Relaxed structures: P41212 TeO2(100) on Pnma GeSe(100)

1 cell of TeO2(100) on 2 of GeSe(100), with [010] along [001]; the film is strained by −0.4% and −4.3% in the plane and +3.3% along its normal. The learned potential PET-MAD placed the film on the substrate, for up to three pairs of terminations. DFT then relaxed up to 6 Å on each side of the interface, with the rest of the substrate held and the rest of the film rigid, and the same atoms of each slab alone.

The strained slab of P41212 TeO2(100) alone (32 O and 16 Te atoms), relaxed in r2SCAN+rVV10:
48
Lattice="0 4.5711 0 -7.5709 0 0 0 0 33.6" pbc="T T F"
Te -4.943 3.591 7.226
O -6.044 2.099 7.344
O -3.354 2.939 7.912
O -0.729 0.657 8.29
O -5.5 4.463 8.833
Te -6.879 1.29 9.22
Te -2.801 1.476 9.491
O -1.461 2.702 9.99
O -4.247 2.175 10.525
O -7.171 4.496 10.766
O -2.393 0.413 11.239
Te -1.027 3.78 11.769
Te -4.795 3.608 11.947
O -6.197 2.414 12.408
O -3.381 3.041 13.071
O -0.571 0.648 13.201
O -5.309 0.152 13.717
Te -6.691 1.36 14.181
Te -2.92 1.484 14.464
O -1.512 2.696 14.909
O -4.353 2.071 15.536
O -7.149 4.47 15.663
O -2.417 0.394 16.185
Te -1.029 3.762 16.646
Te -4.814 3.631 16.932
O -6.217 2.407 17.373
O -3.381 3.041 18.006
O -0.571 0.648 18.135
O -5.309 0.152 18.652
Te -6.691 1.36 19.116
Te -2.92 1.484 19.399
O -1.512 2.696 19.844
O -4.353 2.071 20.471
O -7.149 4.47 20.598
O -2.414 0.422 21.16
Te -1.012 3.806 21.643
Te -4.812 3.607 21.852
O -6.212 2.427 22.371
O -3.391 2.908 22.881
O -0.501 0.638 23.113
O -5.248 0.15 23.608
Te -6.616 1.356 24.132
Te -3.114 1.518 24.426
O -1.711 2.918 24.793
O -4.541 2.157 25.361
O -7.129 4.471 25.706
O -2.276 0.708 26.297
Te -1.15 3.79 26.403
